Relaxed structures: R3m InSe(0001) on I41/amd CaCrO4(100)

6 cells of InSe(0001) on 2 of CaCrO4(100), with [10-10] along [010]; the film is strained by +3.7% and +3.6% in the plane and −2.6% along its normal. The learned potential PET-MAD placed the film on the substrate, for up to three pairs of terminations. DFT then relaxed up to 6 Å on each side of the interface, with the rest of the substrate held and the rest of the film rigid, and the same atoms of each slab alone.

The interface (20 Ca, 20 Cr, 36 In, 80 O and 36 Se atoms), relaxed in r2SCAN+rVV10:
192
Lattice="0 7.2173 0 -12.5123 0 0 0 0 53.76" pbc="T T F"
O -9.941 3.602 6.502
O -3.684 3.602 6.502
O -10.39 7.202 6.502
O -4.134 7.202 6.502
O -8.338 1.289 7.676
O -2.082 1.289 7.676
O -11.992 2.297 7.679
O -5.735 2.297 7.679
Cr -10.974 3.598 7.732
Cr -4.718 3.598 7.732
O -11.995 4.896 7.689
O -5.739 4.896 7.689
O -8.335 5.907 7.692
O -2.079 5.907 7.692
Cr -9.357 7.206 7.731
Cr -3.1 7.206 7.731
Ca -7.874 3.598 7.852
Ca -1.618 3.598 7.852
Ca -12.459 7.207 7.851
Ca -6.203 7.207 7.851
O -10.006 3.594 9.072
O -3.75 3.594 9.072
O -10.325 7.212 9.071
O -4.069 7.212 9.071
O -6.808 0.003 10.08
O -0.552 0.003 10.08
O -7.263 3.6 10.08
O -1.007 3.6 10.08
O -8.81 1.297 11.383
O -2.554 1.297 11.383
O -11.522 2.306 11.39
O -5.266 2.306 11.39
Ca -9.397 3.607 11.359
Cr -6.262 3.605 11.38
Ca -3.14 3.607 11.359
Cr -0.006 3.605 11.38
O -11.525 4.906 11.38
O -5.269 4.906 11.38
O -8.805 5.914 11.379
O -2.548 5.914 11.379
Ca -10.934 7.215 11.357
Cr -7.812 7.216 11.379
Ca -4.678 7.215 11.357
Cr -1.556 7.216 11.379
O -6.811 0 12.673
O -0.554 0 12.673
O -7.266 3.609 12.673
O -1.01 3.609 12.673
O -10.394 0 13.663
O -4.138 0 13.663
O -9.939 3.609 13.663
O -3.683 3.609 13.663
Cr -9.384 0 14.973
Ca -6.256 0 14.973
Cr -3.128 0 14.973
Ca 0 0 14.973
O -8.375 1.309 14.973
O -2.119 1.309 14.973
O -11.958 2.299 14.973
O -5.702 2.299 14.973
Cr -10.948 3.609 14.973
Ca -7.82 3.609 14.973
Cr -4.692 3.609 14.973
Ca -1.564 3.609 14.973
O -11.958 4.918 14.973
O -5.702 4.918 14.973
O -8.375 5.908 14.973
O -2.119 5.908 14.973
O -10.394 0 16.282
O -4.138 0 16.282
O -9.939 3.609 16.282
O -3.683 3.609 16.282
O -6.811 0 17.272
O -0.554 0 17.272
O -7.266 3.609 17.272
O -1.01 3.609 17.272
O -2.55 1.311 18.548
O -5.271 2.296 18.547
O -11.526 4.92 18.547
O -8.806 5.905 18.546
Ca -10.938 0.004 18.582
Cr -1.555 0.012 18.567
O -8.81 1.288 18.584
O -11.523 2.319 18.583
Ca -9.395 3.604 18.583
Cr -6.265 3.596 18.567
Ca -3.139 3.612 18.582
Cr -0.009 3.621 18.567
O -5.266 4.897 18.584
O -2.554 5.928 18.582
Cr -7.812 7.204 18.567
Ca -4.681 7.212 18.583
O -0.55 0.032 19.866
O -7.271 3.574 19.866
O -1.014 3.642 19.866
O -6.806 7.182 19.866
O -4.079 0.125 20.866
O -3.742 3.477 20.866
O -9.999 3.734 20.866
O -10.335 7.085 20.866
Ca -6.2 0.012 22.113
O -8.32 1.303 22.058
O -12.012 2.297 22.058
Ca -7.877 3.62 22.113
Ca -1.619 3.588 22.116
O -5.758 4.912 22.059
O -2.065 5.906 22.06
Ca -12.458 7.196 22.116
Cr -9.35 0.021 22.18
Cr -10.983 3.58 22.182
Cr -4.728 3.63 22.18
Cr -3.094 7.189 22.182
O -2.091 1.272 22.407
O -5.73 2.329 22.403
O -11.986 4.88 22.408
O -8.348 5.937 22.404
O -10.372 0.199 23.416
O -9.961 3.404 23.416
O -3.706 3.808 23.417
O -4.117 7.014 23.416
Se -12.287 1.815 25.623
Se -8.037 1.818 25.622
Se -6.034 5.426 25.623
Se -1.784 5.424 25.622
Se -3.912 1.792 25.687
Se -10.159 5.401 25.687
In -10.162 0.617 26.761
In -1.825 0.605 26.845
In -12.246 4.214 26.845
In -3.909 4.226 26.761
In -5.992 0.601 26.852
In -8.079 4.21 26.852
In -10.163 0.619 29.581
In -5.995 0.605 29.632
In -1.82 0.605 29.629
In -12.251 4.214 29.629
In -8.075 4.214 29.632
In -3.908 4.227 29.581
Se -12.249 1.811 30.796
Se -8.078 1.811 30.796
Se -3.907 1.811 30.796
Se -10.163 5.42 30.796
Se -5.993 5.42 30.796
Se -1.822 5.42 30.796
Se -10.164 3.016 33.838
Se -5.993 3.016 33.838
Se -1.823 3.016 33.838
Se -12.249 6.625 33.838
Se -8.079 6.625 33.838
Se -3.908 6.625 33.838
In -12.249 1.813 35.028
In -8.079 1.813 35.028
In -3.908 1.813 35.028
In -10.164 5.422 35.028
In -5.993 5.422 35.028
In -1.822 5.422 35.028
In -12.248 1.812 37.822
In -8.078 1.812 37.822
In -3.907 1.812 37.822
In -10.163 5.421 37.822
In -5.992 5.421 37.822
In -1.822 5.421 37.822
Se -10.163 3.014 39.011
Se -5.993 3.014 39.011
Se -1.822 3.014 39.011
Se -12.249 6.622 39.011
Se -8.078 6.622 39.011
Se -3.907 6.622 39.011
Se -10.164 0.61 42.052
Se -5.993 0.61 42.052
Se -1.823 0.61 42.052
Se -12.249 4.219 42.052
Se -8.079 4.219 42.052
Se -3.908 4.219 42.052
In -10.164 3.016 43.243
In -5.993 3.016 43.243
In -1.822 3.016 43.243
In -12.249 6.625 43.243
In -8.079 6.625 43.243
In -3.908 6.625 43.243
In -10.159 3.025 46.045
In -5.988 3.025 46.045
In -1.817 3.025 46.045
In -12.244 6.633 46.045
In -8.073 6.633 46.045
In -3.903 6.633 46.045
Se -10.159 0.618 47.235
Se -5.988 0.618 47.235
Se -1.817 0.618 47.235
Se -12.244 4.226 47.235
Se -8.073 4.226 47.235
Se -3.902 4.226 47.235

The strained slab of R3m InSe(0001) alone (36 In and 36 Se atoms), relaxed in r2SCAN+rVV10:
72
Lattice="0 7.2173 0 -12.5123 0 0 0 0 35.84" pbc="T T F"
Se -12.246 1.815 7.115
Se -8.076 1.815 7.114
Se -3.904 1.813 7.113
Se -10.162 5.423 7.113
Se -5.988 5.424 7.114
Se -1.82 5.423 7.112
In -10.161 0.612 8.305
In -5.991 0.614 8.305
In -1.818 0.612 8.304
In -12.246 4.222 8.304
In -8.075 4.222 8.304
In -3.905 4.221 8.304
In -10.166 0.603 11.105
In -5.995 0.604 11.104
In -1.824 0.604 11.103
In -12.251 4.212 11.104
In -8.079 4.212 11.104
In -3.91 4.212 11.104
Se -12.252 1.807 12.289
Se -8.081 1.807 12.289
Se -3.91 1.807 12.289
Se -10.166 5.415 12.289
Se -5.995 5.415 12.289
Se -1.825 5.415 12.289
Se -10.167 3.012 15.331
Se -5.996 3.012 15.331
Se -1.825 3.012 15.331
Se -12.252 6.62 15.331
Se -8.081 6.62 15.331
Se -3.91 6.62 15.331
In -12.252 1.809 16.521
In -8.081 1.809 16.521
In -3.91 1.809 16.521
In -10.167 5.418 16.521
In -5.996 5.418 16.521
In -1.825 5.418 16.521
In -12.251 1.808 19.315
In -8.081 1.808 19.315
In -3.91 1.808 19.315
In -10.166 5.416 19.315
In -5.995 5.416 19.315
In -1.824 5.416 19.315
Se -10.166 3.01 20.504
Se -5.995 3.01 20.504
Se -1.825 3.01 20.504
Se -12.252 6.618 20.504
Se -8.081 6.618 20.504
Se -3.91 6.618 20.504
Se -10.167 0.606 23.545
Se -5.996 0.606 23.545
Se -1.825 0.606 23.545
Se -12.252 4.215 23.545
Se -8.081 4.215 23.545
Se -3.91 4.215 23.545
In -10.167 3.012 24.736
In -5.996 3.012 24.736
In -1.825 3.012 24.736
In -12.252 6.621 24.736
In -8.081 6.621 24.736
In -3.91 6.621 24.736
In -10.162 3.02 27.538
In -5.991 3.02 27.538
In -1.82 3.02 27.538
In -12.247 6.629 27.538
In -8.076 6.629 27.538
In -3.905 6.629 27.538
Se -10.161 0.613 28.728
Se -5.99 0.613 28.728
Se -1.82 0.613 28.728
Se -12.247 4.222 28.728
Se -8.076 4.222 28.728
Se -3.905 4.222 28.728
